Relaxed structures: P6/mmm MgB2(10-11) on P-6m2 WN(10-10)

3 cells of MgB2(10-11) on 5 of WN(10-10), with [01-1-1] along [2-423]; the film is strained by +2.7% and −1.0% in the plane and −0.8% along its normal. The learned potential PET-MAD placed the film on the substrate, for up to three pairs of terminations. DFT then relaxed up to 6 Å on each side of the interface, with the rest of the substrate held and the rest of the film rigid, and the same atoms of each slab alone.

The interface (36 B, 18 Mg, 25 N and 25 W atoms), relaxed in r2SCAN+rVV10:
104
Lattice="-5.6898 2.8878 0 -2.8449 -5.7755 0 0 0 36" pbc="T T F"
W -5.689 -2.89 6.527
W -2.845 -2.89 6.527
W -5.689 -0.002 6.527
W -2.845 -0.002 6.527
W -5.689 2.885 6.527
N -4.266 -4.334 7.238
N -7.111 -1.446 7.238
N -4.267 -1.446 7.238
N -1.422 -1.446 7.238
N -4.266 1.442 7.238
W -7.114 -2.889 8.893
W -4.269 -2.889 8.893
W -1.424 -2.889 8.893
W -4.269 -0.001 8.893
W -1.424 -0.001 8.893
N -5.69 -4.33 9.737
N -2.845 -4.33 9.737
N -5.69 -1.442 9.737
N -2.845 -1.442 9.737
N -5.69 1.445 9.737
W -5.69 -2.888 11.371
W -2.845 -2.888 11.371
W -5.69 0 11.371
W -2.845 0 11.371
W 0 0 11.371
N -4.267 -4.332 12.193
N -7.112 -1.444 12.193
N -4.267 -1.444 12.193
N -1.422 -1.444 12.193
N -4.267 1.444 12.193
W -7.118 -2.896 13.846
W -1.425 -2.891 13.844
W -4.265 0.007 13.843
W -1.413 0.016 13.85
W -4.235 -2.872 13.862
N -2.841 -4.354 14.638
N -5.674 -4.313 14.647
N -5.698 -1.485 14.618
N -2.818 -1.364 14.621
N -5.7 1.438 14.611
W -2.855 -2.862 16.218
W -5.691 -0.017 16.228
W -2.845 -5.742 16.285
W -5.685 -2.894 16.3
W -2.872 0.038 16.29
N -4.208 -1.448 16.98
N -1.401 -1.377 17.047
N -4.338 1.408 16.96
N -7.081 -1.401 17.112
N -4.239 -4.181 17.245
B -6.426 -1.122 18.488
B -5.086 -4.059 18.579
B -1.528 -1.202 18.564
Mg -3.774 -1.857 19.028
Mg -4.643 1.051 18.984
Mg -2.824 -4.785 19.066
B -6.001 -2.695 19.246
B -2.382 0.139 19.269
B -1.439 -2.705 19.368
B -7.108 -3.052 20.679
B -3.371 -0.176 20.702
B -2.391 -3.045 20.773
Mg -4.798 -3.855 21.091
Mg -5.755 -0.972 21.089
Mg -1.016 -0.987 21.079
B -2.454 -4.686 21.431
B -4.364 1.101 21.413
B -3.42 -1.783 21.457
B -3.492 -5.028 22.806
B -4.442 -2.128 22.819
B -5.381 0.768 22.807
Mg -6.836 -2.944 23.177
Mg -2.096 -2.941 23.193
Mg -3.044 -0.051 23.176
B -4.495 -3.75 23.546
B -5.443 -0.862 23.546
B -0.701 -0.862 23.546
B -5.532 -4.103 24.946
B -6.481 -1.215 24.946
B -1.739 -1.215 24.946
Mg -3.181 -4.905 25.27
Mg -4.129 -2.017 25.27
Mg -5.077 0.871 25.27
B -6.538 -2.833 25.633
B -1.796 -2.833 25.633
B -2.744 0.055 25.633
B -7.576 -3.181 27.05
B -2.835 -3.181 27.05
B -3.783 -0.293 27.05
Mg -5.213 -3.986 27.294
Mg -6.161 -1.098 27.294
Mg -1.42 -1.098 27.294
B -2.816 -4.776 27.726
B -3.764 -1.888 27.726
B -4.712 1 27.726
B -3.876 -5.126 29.28
B -4.824 -2.239 29.28
B -5.772 0.649 29.28
Mg -7.198 -3.042 29.491
Mg -2.456 -3.042 29.491
Mg -3.404 -0.154 29.491
B -4.779 -3.824 29.629
B -5.727 -0.936 29.629
B -0.986 -0.936 29.629

The strained slab of P6/mmm MgB2(10-11) alone (36 B and 18 Mg atoms), relaxed in r2SCAN+rVV10:
54
Lattice="-5.6898 2.8878 0 -2.8449 -5.7755 0 0 0 24" pbc="T T F"
B -5.279 -4.034 6.532
B -6.227 -1.146 6.532
B -1.486 -1.147 6.532
Mg -2.856 -4.812 6.704
Mg -3.804 -1.925 6.704
Mg -4.752 0.963 6.704
B -6.16 -2.724 6.878
B -1.419 -2.725 6.878
B -2.367 0.163 6.878
B -7.211 -3.075 8.502
B -2.47 -3.074 8.502
B -3.418 -0.187 8.502
Mg -4.804 -3.858 8.897
Mg -5.752 -0.97 8.897
Mg -1.01 -0.97 8.897
B -2.439 -4.666 9.142
B -3.388 -1.778 9.143
B -4.336 1.109 9.143
B -3.485 -5.013 10.597
B -4.433 -2.126 10.597
B -5.382 0.762 10.597
Mg -6.823 -2.933 10.954
Mg -2.081 -2.933 10.954
Mg -3.03 -0.045 10.954
B -4.471 -3.739 11.302
B -5.419 -0.851 11.302
B -0.678 -0.851 11.302
B -5.509 -4.093 12.701
B -6.457 -1.205 12.701
B -1.716 -1.205 12.701
Mg -3.157 -4.895 13.025
Mg -4.105 -2.007 13.025
Mg -5.054 0.881 13.025
B -6.514 -2.823 13.388
B -1.772 -2.823 13.388
B -2.721 0.065 13.388
B -7.553 -3.17 14.805
B -2.811 -3.17 14.805
B -3.759 -0.283 14.805
Mg -5.189 -3.975 15.049
Mg -6.138 -1.087 15.049
Mg -1.396 -1.087 15.049
B -2.792 -4.765 15.481
B -3.74 -1.877 15.481
B -4.688 1.01 15.481
B -3.852 -5.116 17.036
B -4.8 -2.228 17.036
B -5.749 0.66 17.036
Mg -7.174 -3.031 17.246
Mg -2.433 -3.031 17.246
Mg -3.381 -0.143 17.246
B -4.755 -3.814 17.384
B -5.704 -0.926 17.384
B -0.962 -0.926 17.384
